CaZn3In4N4 (I4mm)

CaZn3In4N4 was modelled from CaInN (P4/nmm; itself a constructed crystal) by replacing 75% of the Ca by Zn in an ordered pattern.

The geometry is from r2SCAN (VASP, 520 eV cutoff) under symmetry constraints. Values from PBEsol (VASP) and the machine-learned potential PET-OMAD-S follow a separate relaxation.

Computing times, on virtual CPUs of a shared Intel Xeon server
Method | k-points | One run
r2SCAN (VASP) | 6×6×6 | 3.2 min on 12 CPUs
PBEsol (VASP) | 6×6×6 | 3.4 min on 2 CPUs
PET-OMAD-S | n/a | under 1 s on 1 CPU
One run is the wall time to compute the 12-atom cell from scratch, at fixed geometry with those k-points, plus any analysis of its bands, orbitals and charges, which differs between methods.

The cell's proportions changed by 40% as it relaxed. A machine-learned potential finds that this structure, once disturbed, distorts and gains at least 171 meV per atom. In a related crystal, the density of states within 0.4 eV of E_F still moved on a denser k-mesh. The density of states is a broadened average over interpolated bands, and can be 20% or more from the value at the Fermi level itself.

Formation energy (eV/atom): r2SCAN gives 0.121, PBEsol gives 0.152, PET-OMAD-S gives 0.139
Volume per atom (Å³): r2SCAN gives 16.64, PBEsol gives 16.03, PET-OMAD-S gives 15.58
Density of states within 0.4 eV of E_F (states/eV per atom): r2SCAN gives 0.39, PBEsol gives 0.42

It has no band gap in r2SCAN. GAM in the program VASP has no result, as it relaxes the crystal to another structure.

At 0 K, PET-OMAD-S finds it unstable, with imaginary vibration at the zone centre (down to 86i cm⁻¹). In r2SCAN it is unstable against its elements.

Tetragonal, I4mm (No. 107), with a = 4.454 Å, c = 20.133 Å
N 4b (0, 1/2, 0.1867), 2a (0, 0, 0.3079), 2a (0, 0, 0.8186)
Zn 4b (0, 1/2, 0.2975), 2a (0, 0, 0.2024)
Ca 2a (0, 0, 0.7020)
In 4b (0, 1/2, 0.0778), 2a (0, 0, 0.4186), 2a (0, 0, 0.9265)